Relaxed structures from a DFT study of N on O's site in Sc2O3 (Ia-3)

They can include metastable forms and reference structures, such as a clean host or a free molecule. Learned potentials proposed many of the starting structures, and made any amorphous part.

A periodic cell (NO95Sc64, charge -1), relaxed in DD-r2SCAN (23.5% exact exchange):
160
Lattice="0 9.7988 9.7988 -9.7988 -9.7988 0 0 -9.7988 9.7988" pbc="T T T"
O -1.513 -1.163 1.069
O -3.831 -3.386 1.166
O -6.062 -5.964 1.512
Sc -7.351 -7.343 2.459
Sc -4.552 -4.9 2.463
Sc -2.451 -2.451 2.454
Sc -0.351 0.003 2.451
O -8.639 -8.732 3.38
O -6.056 -3.818 3.371
O -3.734 -1.062 3.386
O -5.968 -8.304 3.717
O -3.821 -6.408 3.728
O -1.063 -1.513 3.738
O -8.322 -6.057 3.796
O -3.382 -3.733 3.84
O -1.515 1.164 3.833
Sc -9.792 -7.345 4.548
Sc -4.907 -2.447 4.548
Sc -7.347 -9.448 4.902
Sc -2.449 -5.254 4.904
Sc -7.325 -4.578 4.924
Sc -2.446 -0.35 4.903
Sc -9.797 -12.247 5.255
Sc -4.935 -7.324 5.25
O -8.282 -10.97 5.966
O -3.367 -8.65 5.987
N -6.407 -6.067 5.951
O -1.507 -3.736 5.965
O -3.386 1.166 5.964
O -8.752 -8.306 6.055
O -1.049 -6.414 6.062
O -5.972 -3.329 6.061
O -3.827 -1.505 6.06
O -1.067 3.389 6.061
O -8.633 -13.635 6.414
O -6.063 -8.784 6.408
O -3.69 -5.959 6.424
O -8.654 -3.815 6.42
O -1.16 -1.065 6.413
Sc -4.547 -9.796 7.345
Sc -2.452 -7.352 7.343
Sc -7.32 -7.314 7.303
Sc -5.274 -4.932 7.307
Sc -0.35 -4.901 7.349
Sc -7.351 -2.454 7.344
Sc -2.454 -2.454 7.35
Sc -4.548 -0.002 7.349
Sc -7.347 -12.246 7.352
Sc -9.443 -9.792 7.352
Sc -2.447 2.453 7.35
Sc -0.345 4.9 7.351
O -8.633 -15.764 8.28
O -6.06 -10.873 8.294
O -1.159 -8.738 8.292
O -8.649 -5.96 8.304
O -3.728 -3.821 8.29
O -6.064 -1.06 8.287
O -1.17 1.066 8.281
O -8.73 -11.323 8.635
O -3.832 -8.287 8.643
O -1.062 -3.386 8.634
O -8.74 -1.507 8.64
O -3.837 1.517 8.635
O -1.068 6.413 8.64
O -6.411 -13.539 8.734
O -3.383 -10.966 8.738
O -8.306 -8.65 8.75
O -5.968 -6.416 8.67
O -1.507 -6.062 8.737
O -6.423 -3.735 8.732
O -3.388 -1.157 8.731
O -1.521 3.737 8.732
Sc -9.788 -7.354 9.445
Sc 0 -7.349 9.447
Sc -4.904 -2.461 9.436
Sc -4.901 -12.248 9.453
Sc -7.351 -15.051 9.801
Sc -7.355 -10.146 9.796
Sc -2.451 -9.448 9.799
Sc -7.347 -5.254 9.791
Sc -2.457 -4.546 9.789
Sc -7.348 -0.351 9.797
Sc -2.451 0.354 9.796
Sc -2.451 5.248 9.801
Sc -0.001 -2.45 10.149
Sc -4.904 -7.346 10.152
Sc -4.902 2.45 10.151
Sc 0 7.349 10.151
O -8.732 -16.212 10.949
O -8.288 -13.536 10.858
O -6.413 -8.638 10.87
O -3.387 -6.06 10.866
O -8.289 -3.737 10.867
O -1.518 -1.161 10.862
O -6.414 1.164 10.856
O -3.388 3.737 10.862
O -5.965 -11.312 10.965
O -1.066 -8.284 10.963
O -8.733 -6.416 10.969
O -3.842 -3.385 10.963
O -5.97 -1.517 10.958
O -1.068 1.512 10.961
O -8.641 -10.862 11.31
O -3.735 -8.735 11.317
O -6.064 -5.965 11.329
O -1.172 -3.828 11.306
O -8.638 -1.066 11.314
O -3.738 1.065 11.31
O -1.163 5.964 11.315
Sc -9.453 -14.694 12.248
Sc -5.252 -9.8 12.248
Sc -7.349 -7.349 12.249
Sc -2.451 -7.348 12.25
Sc -9.446 -4.901 12.248
Sc -4.55 -4.899 12.248
Sc -7.349 -2.451 12.246
Sc -2.453 -2.447 12.246
Sc -5.255 0 12.246
Sc -0.355 0 12.247
Sc -7.356 -12.253 12.257
Sc -2.452 2.452 12.25
O -8.637 -8.735 13.185
O -1.178 -5.96 13.182
O -6.063 -3.835 13.187
O -3.742 -1.065 13.185
O -1.156 3.831 13.183
O -8.756 -13.171 13.518
O -5.965 -8.284 13.538
O -3.838 -6.413 13.537
O -8.734 -3.388 13.537
O -1.075 -1.508 13.533
O -6.416 -10.953 13.63
O -8.283 -6.062 13.636
O -3.388 -3.736 13.632
O -6.417 -1.171 13.63
O -1.514 1.164 13.633
Sc -4.901 -2.448 14.347
Sc 0 2.449 14.346
Sc -7.351 -9.448 14.699
Sc -2.45 -5.248 14.698
Sc -7.35 -4.548 14.7
Sc -2.454 -0.347 14.704
Sc -9.796 -12.252 15.043
Sc -4.9 -7.349 15.05
O -8.292 -10.954 15.761
O -6.413 -6.062 15.764
O -1.521 -3.736 15.764
O -8.732 -8.284 15.861
O -5.963 -3.389 15.862
O -3.834 -1.523 15.861
O -6.062 -8.733 16.212
O -3.739 -5.964 16.212
O -1.164 -1.067 16.214
Sc -9.45 -9.801 17.148
Sc -7.35 -7.35 17.148
Sc -5.25 -4.899 17.15
Sc -2.449 -2.451 17.148
O -3.738 -3.836 18.087
O -5.965 -6.414 18.434
O -8.283 -8.635 18.529

A periodic cell (NO95Sc64, charge +2, net moment 1 μB), relaxed in r2SCAN:
160
Lattice="0 9.8338 9.8338 -9.8338 -9.8338 0 0 -9.8338 9.8338" pbc="T T T"
O -1.513 -1.178 1.063
O -3.854 -3.399 1.167
O -6.071 -5.985 1.518
Sc -7.365 -7.372 2.452
Sc -4.571 -4.891 2.454
Sc -2.468 -2.451 2.461
Sc -0.35 -0.009 2.455
O -8.656 -8.773 3.381
O -6.086 -3.852 3.397
O -3.75 -1.067 3.398
O -5.963 -8.326 3.738
O -3.856 -6.43 3.757
O -8.317 -6.085 3.841
O -1.069 -1.522 3.752
O -1.522 1.167 3.841
O -3.403 -3.746 3.858
Sc -0.002 2.457 4.547
Sc -4.919 -2.46 4.569
Sc -7.374 -9.487 4.893
Sc -7.378 -4.568 4.906
Sc -2.46 -0.351 4.907
Sc -2.469 -5.242 4.964
Sc -4.913 -7.391 5.272
Sc -0.003 -2.445 5.286
O -8.31 -11 5.982
O -3.383 -8.661 5.986
O -6.422 -6.09 5.963
O -1.514 -3.741 5.999
O -3.414 1.169 5.967
O -8.768 -8.31 6.076
O -1.064 -6.432 6.117
O -5.987 -3.4 6.088
O -3.851 -1.52 6.086
O -1.074 3.387 6.076
O -8.665 -13.676 6.448
O -6.077 -8.772 6.419
O -3.748 -5.99 6.442
O -8.668 -3.855 6.435
O -1.172 -1.062 6.441
Sc -9.464 -9.866 7.35
Sc -7.331 -7.388 7.329
Sc -5.247 -4.916 7.344
Sc -4.598 -0.008 7.341
Sc -2.507 2.464 7.336
Sc -0.378 4.948 7.343
Sc -7.365 -12.294 7.384
Sc -4.56 -9.838 7.381
Sc -2.455 -7.374 7.399
Sc -0.342 -4.915 7.402
Sc -2.457 -2.476 7.361
Sc -7.385 -2.449 7.364
O -8.661 -15.819 8.328
O -6.082 -10.894 8.318
O -1.175 -8.766 8.327
O -8.64 -5.95 8.324
O -3.75 -3.85 8.314
O -6.093 -1.077 8.313
O -1.204 1.021 8.358
O -5.967 -6.427 8.64
O -3.881 1.5 8.638
O -8.761 -11.346 8.669
O -8.289 -8.669 8.707
O -3.863 -8.318 8.672
O -1.075 -3.378 8.677
O -8.764 -1.539 8.679
O -1.549 3.752 8.709
O -1.072 6.43 8.667
O -6.435 -13.578 8.77
O -3.397 -11.004 8.765
O -1.519 -6.079 8.793
O -6.431 -3.744 8.767
O -3.421 -1.19 8.763
Sc -9.832 -7.369 9.19
Sc -4.916 -12.29 9.48
Sc -0.001 -7.376 9.499
Sc -4.925 -2.466 9.481
Sc -7.31 -5.211 9.746
Sc -2.552 0.271 9.74
Sc -7.373 -15.099 9.84
Sc -7.366 -10.181 9.832
Sc -2.464 -9.485 9.84
Sc -2.463 -4.558 9.84
Sc -7.374 -0.361 9.84
Sc -2.463 5.271 9.831
Sc -9.824 -12.27 10.189
Sc -4.939 -7.387 10.184
Sc -4.902 2.47 10.181
Sc -0.009 7.351 10.194
O -8.324 -13.573 10.895
O -6.471 -8.66 10.93
O -3.455 -6.078 10.898
O -8.361 -3.899 10.937
O -1.469 -1.014 10.931
O -6.381 1.16 10.897
O -3.367 3.748 10.92
O -8.759 -16.267 11.009
O -5.979 -11.348 11.001
O -1.077 -8.317 11.01
O -3.854 -3.383 11.003
O -5.981 -1.533 11.003
N -9.318 -6.919 11.186
O -0.511 1.995 11.181
O -6.209 -5.991 11.34
O -3.625 1.081 11.336
O -8.645 -10.898 11.369
O -3.766 -8.766 11.351
O -1.176 -3.797 11.354
O -8.66 -1.12 11.356
O -1.185 5.979 11.374
Sc -9.487 -14.743 12.289
Sc -7.365 -12.302 12.292
Sc -5.267 -9.855 12.292
Sc -2.473 -7.379 12.286
Sc -4.59 -4.914 12.29
Sc -7.361 -2.475 12.293
Sc -2.473 -2.444 12.291
Sc -5.245 -0.001 12.289
Sc -7.326 -7.424 12.405
Sc -9.542 -4.853 12.418
Sc -0.279 -0.075 12.408
Sc -2.513 2.529 12.388
O -1.181 -5.979 13.215
O -6.092 -3.858 13.242
O -3.739 -1.056 13.236
O -8.638 -8.796 13.309
O -1.197 3.88 13.307
O -8.765 -13.229 13.583
O -5.978 -8.323 13.602
O -3.874 -6.424 13.575
O -8.772 -3.383 13.603
O -1.054 -1.529 13.595
O -1.506 1.168 13.645
O -6.434 -11.007 13.692
O -8.318 -6.077 13.698
O -3.4 -3.741 13.66
O -6.431 -1.174 13.661
Sc -9.832 -7.374 14.438
Sc -4.915 -2.457 14.401
Sc -2.463 -5.266 14.728
Sc -7.367 -9.51 14.799
Sc -7.368 -4.561 14.781
Sc -2.462 -0.346 14.768
Sc -9.83 -12.303 15.117
Sc -4.922 -7.359 15.112
O -8.321 -11.011 15.835
O -6.443 -6.085 15.831
O -1.527 -3.749 15.811
O -5.979 -3.393 15.924
O -3.847 -1.516 15.916
O -8.774 -8.32 15.953
O -6.091 -8.761 16.28
O -3.754 -5.981 16.261
O -1.169 -1.068 16.272
Sc -9.493 -9.836 17.236
Sc -7.381 -7.375 17.233
Sc -5.271 -4.91 17.22
Sc -2.466 -2.451 17.213
O -3.748 -3.85 18.15
O -5.974 -6.431 18.508
O -8.317 -8.672 18.628

A periodic cell (NO95Sc64, net moment 1 μB), relaxed in r2SCAN:
160
Lattice="0 9.8338 9.8338 -9.8338 -9.8338 0 0 -9.8338 9.8338" pbc="T T T"
O -1.518 -1.168 1.071
O -3.848 -3.399 1.172
O -6.085 -5.983 1.524
Sc -7.369 -7.371 2.468
Sc -4.566 -4.918 2.464
Sc -2.457 -2.46 2.458
Sc -0.35 0.002 2.463
O -8.664 -8.761 3.401
O -6.082 -3.815 3.373
O -3.747 -1.065 3.396
O -5.98 -8.336 3.738
O -3.83 -6.444 3.736
O -1.067 -1.519 3.75
O -8.309 -6.077 3.863
O -3.399 -3.749 3.852
O -1.516 1.171 3.855
Sc -9.825 -7.372 4.573
Sc -4.914 -2.451 4.555
Sc -7.373 -9.493 4.919
Sc -2.462 -5.274 4.914
Sc -7.381 -4.502 4.895
Sc -2.458 -0.35 4.916
Sc -4.887 -7.422 5.237
Sc -0.001 -2.463 5.269
N -6.469 -6.125 5.873
O -8.32 -11.01 5.983
O -3.369 -8.684 6.004
O -1.524 -3.75 5.985
O -3.399 1.169 5.983
O -8.761 -8.323 6.092
O -1.077 -6.436 6.087
O -5.979 -3.404 6.086
O -3.852 -1.518 6.085
O -1.066 3.398 6.088
O -8.668 -13.689 6.436
O -6.078 -8.815 6.43
O -3.769 -5.991 6.433
O -8.678 -3.82 6.441
O -1.172 -1.07 6.437
Sc -7.375 -12.296 7.376
Sc -9.483 -9.839 7.377
Sc -4.558 -9.847 7.378
Sc -7.362 -7.403 7.392
Sc -2.462 -7.38 7.382
Sc -5.25 -4.896 7.386
Sc -0.357 -4.919 7.376
Sc -7.383 -2.452 7.381
Sc -2.457 -2.453 7.371
Sc -4.566 0.003 7.374
Sc -2.458 2.46 7.376
Sc -0.344 4.916 7.375
O -8.668 -15.817 8.319
O -6.084 -10.911 8.319
O -1.169 -8.765 8.321
O -8.665 -5.992 8.322
O -3.756 -3.854 8.311
O -6.088 -1.062 8.317
O -1.172 1.065 8.311
O -5.976 -6.429 8.648
O -8.768 -11.361 8.662
O -3.852 -8.319 8.67
O -1.076 -3.397 8.665
O -8.769 -1.515 8.668
O -3.851 1.519 8.664
O -1.064 6.433 8.667
O -6.435 -13.586 8.768
O -3.393 -11.009 8.772
O -8.326 -8.679 8.781
O -1.521 -6.085 8.77
O -6.435 -3.742 8.768
O -3.4 -1.171 8.765
O -1.52 3.748 8.766
Sc -4.916 -12.296 9.484
Sc 0 -7.374 9.486
Sc -4.921 -2.452 9.484
Sc -0.001 2.457 9.48
Sc -7.376 -15.104 9.838
Sc -7.374 -10.19 9.833
Sc -2.458 -9.482 9.838
Sc -7.379 -5.269 9.828
Sc -2.457 -4.565 9.839
Sc -7.378 -0.348 9.837
Sc -2.46 0.352 9.831
Sc -2.457 5.268 9.834
Sc -4.913 -7.375 10.186
Sc -0.002 -2.457 10.184
Sc -4.917 2.458 10.188
Sc -0.001 7.376 10.188
O -8.318 -13.579 10.895
O -6.434 -8.662 10.897
O -3.396 -6.085 10.902
O -8.315 -3.749 10.898
O -1.522 -1.17 10.899
O -6.438 1.171 10.901
O -3.399 3.749 10.897
O -8.765 -16.269 11.011
O -5.982 -11.347 11.003
O -1.066 -8.315 11.007
O -8.768 -6.436 11.003
O -3.851 -3.397 11
O -5.987 -1.521 11
O -1.066 1.516 10.999
O -8.669 -10.894 11.345
O -6.085 -5.983 11.343
O -3.747 -8.763 11.356
O -1.171 -3.852 11.351
O -8.665 -1.067 11.356
O -3.748 1.065 11.35
O -1.168 5.984 11.355
Sc -9.484 -14.745 12.292
Sc -7.378 -12.278 12.282
Sc -5.27 -9.828 12.292
Sc -7.377 -7.374 12.289
Sc -2.454 -7.375 12.297
Sc -9.48 -4.918 12.292
Sc -4.564 -4.918 12.292
Sc -7.377 -2.462 12.293
Sc -2.46 -2.457 12.293
Sc -5.269 -0.007 12.286
Sc -0.356 0.002 12.29
Sc -2.453 2.46 12.285
O -8.667 -8.765 13.23
O -1.164 -5.983 13.234
O -6.086 -3.855 13.231
O -3.75 -1.069 13.232
O -1.164 3.851 13.232
O -8.788 -13.209 13.562
O -5.985 -8.308 13.58
O -3.849 -6.436 13.582
O -8.767 -3.399 13.582
O -1.072 -1.515 13.58
O -6.438 -10.992 13.684
O -8.313 -6.087 13.683
O -3.397 -3.75 13.681
O -6.438 -1.179 13.681
O -1.521 1.169 13.681
Sc -4.917 -2.462 14.398
Sc -0.003 2.459 14.398
Sc -7.376 -9.474 14.75
Sc -2.457 -5.269 14.752
Sc -7.376 -4.566 14.751
Sc -2.454 -0.36 14.752
Sc -4.917 -7.373 15.104
Sc -0.006 -2.45 15.107
O -8.313 -10.994 15.819
O -6.437 -6.085 15.82
O -1.522 -3.749 15.818
O -8.77 -8.308 15.921
O -5.985 -3.4 15.92
O -3.845 -1.53 15.919
O -6.087 -8.764 16.27
O -3.749 -5.983 16.269
O -1.166 -1.068 16.274
Sc -9.482 -9.829 17.21
Sc -7.377 -7.373 17.211
Sc -5.27 -4.918 17.211
Sc -2.456 -2.464 17.212
O -3.748 -3.853 18.151
O -5.985 -6.437 18.501
O -8.316 -8.662 18.602

A periodic cell (NO95Sc64, charge -1), relaxed in r2SCAN:
160
Lattice="0 9.8338 9.8338 -9.8338 -9.8338 0 0 -9.8338 9.8338" pbc="T T T"
O -1.52 -1.169 1.07
O -3.847 -3.397 1.172
O -6.086 -5.983 1.518
Sc -7.378 -7.37 2.467
Sc -4.566 -4.917 2.471
Sc -2.46 -2.459 2.462
Sc -0.355 0.003 2.46
O -8.669 -8.766 3.391
O -6.079 -3.835 3.383
O -3.746 -1.064 3.397
O -5.988 -8.332 3.729
O -3.837 -6.431 3.74
O -1.065 -1.519 3.75
O -8.35 -6.081 3.813
O -1.521 1.17 3.849
O -3.394 -3.745 3.856
Sc -9.827 -7.372 4.563
Sc -4.925 -2.456 4.563
Sc -7.373 -9.481 4.92
Sc -2.457 -5.274 4.921
Sc -7.35 -4.592 4.943
Sc -2.455 -0.353 4.921
Sc -9.833 -12.29 5.275
Sc -4.952 -7.351 5.269
O -8.311 -11.01 5.985
O -3.377 -8.68 6.007
N -6.43 -6.09 5.971
O -1.514 -3.748 5.984
O -3.398 1.172 5.983
O -8.784 -8.334 6.079
O -1.051 -6.438 6.085
O -5.991 -3.342 6.084
O -3.843 -1.512 6.084
O -1.068 3.401 6.084
O -8.662 -13.686 6.438
O -6.085 -8.815 6.431
O -3.704 -5.978 6.447
O -8.682 -3.833 6.444
O -1.166 -1.067 6.436
Sc -7.345 -7.339 7.329
Sc -5.294 -4.95 7.333
Sc -7.373 -12.29 7.378
Sc -9.475 -9.827 7.378
Sc -4.561 -9.831 7.371
Sc -2.461 -7.379 7.369
Sc -0.353 -4.918 7.375
Sc -7.377 -2.464 7.371
Sc -2.463 -2.463 7.377
Sc -4.563 -0.002 7.376
Sc -2.456 2.462 7.377
Sc -0.348 4.917 7.378
O -8.662 -15.818 8.309
O -6.084 -10.909 8.323
O -1.165 -8.772 8.321
O -8.678 -5.979 8.333
O -3.739 -3.837 8.32
O -6.087 -1.062 8.316
O -1.177 1.068 8.31
O -8.764 -11.365 8.665
O -3.848 -8.315 8.672
O -5.987 -6.44 8.698
O -1.063 -3.397 8.663
O -8.773 -1.513 8.669
O -3.853 1.523 8.664
O -1.069 6.436 8.669
O -6.434 -13.586 8.767
O -3.395 -11.006 8.771
O -8.336 -8.68 8.784
O -1.513 -6.085 8.771
O -6.446 -3.747 8.765
O -3.399 -1.163 8.765
O -1.527 3.748 8.766
Sc -4.919 -12.291 9.486
Sc -9.823 -7.381 9.477
Sc 0 -7.375 9.479
Sc -4.921 -2.47 9.468
Sc -7.377 -15.106 9.836
Sc -7.381 -10.184 9.831
Sc -2.46 -9.48 9.834
Sc -7.374 -5.274 9.826
Sc -2.465 -4.561 9.825
Sc -7.375 -0.354 9.832
Sc -2.46 0.357 9.831
Sc -2.459 5.269 9.835
Sc -4.922 -7.373 10.19
Sc -0.001 -2.459 10.187
Sc -4.919 2.459 10.189
Sc 0 7.376 10.189
O -8.317 -13.582 10.895
O -6.437 -8.667 10.907
O -3.399 -6.084 10.903
O -8.318 -3.748 10.903
O -1.524 -1.166 10.898
O -6.438 1.169 10.893
O -3.399 3.749 10.899
O -8.766 -16.27 10.99
O -5.984 -11.353 11.006
O -1.068 -8.312 11.004
O -8.767 -6.439 11.01
O -3.858 -3.396 11.004
O -5.989 -1.523 10.999
O -1.069 1.519 11.002
O -1.178 -3.844 11.348
O -8.671 -10.899 11.351
O -3.747 -8.769 11.357
O -6.087 -5.984 11.369
O -8.667 -1.068 11.355
O -3.75 1.067 11.351
O -1.169 5.983 11.356
Sc -9.485 -14.746 12.292
Sc -7.383 -12.297 12.301
Sc -5.272 -9.836 12.291
Sc -7.375 -7.375 12.292
Sc -2.46 -7.374 12.293
Sc -9.478 -4.919 12.292
Sc -4.564 -4.917 12.292
Sc -7.376 -2.46 12.29
Sc -2.462 -2.456 12.29
Sc -5.275 0 12.29
Sc -0.357 0 12.291
Sc -2.461 2.461 12.294
O -8.667 -8.768 13.232
O -1.183 -5.979 13.228
O -6.086 -3.851 13.233
O -3.754 -1.066 13.232
O -1.162 3.847 13.229
O -8.79 -13.218 13.564
O -5.984 -8.313 13.585
O -3.854 -6.437 13.584
O -8.767 -3.399 13.584
O -1.076 -1.514 13.58
O -6.44 -10.995 13.681
O -8.312 -6.086 13.687
O -3.4 -3.747 13.683
O -6.441 -1.176 13.681
O -1.52 1.17 13.684
Sc -4.919 -2.457 14.397
Sc 0 2.458 14.396
Sc -7.377 -9.48 14.751
Sc -2.458 -5.269 14.751
Sc -7.376 -4.563 14.752
Sc -2.463 -0.35 14.757
Sc -9.83 -12.296 15.099
Sc -4.917 -7.375 15.105
O -8.321 -10.995 15.815
O -6.437 -6.085 15.818
O -1.527 -3.748 15.818
O -8.765 -8.313 15.919
O -5.982 -3.4 15.92
O -3.85 -1.529 15.919
O -6.085 -8.766 16.27
O -3.751 -5.983 16.27
O -1.17 -1.069 16.272
Sc -9.482 -9.836 17.209
Sc -7.376 -7.376 17.209
Sc -5.271 -4.916 17.211
Sc -2.458 -2.459 17.21
O -3.75 -3.852 18.15
O -5.984 -6.437 18.498
O -8.312 -8.664 18.597
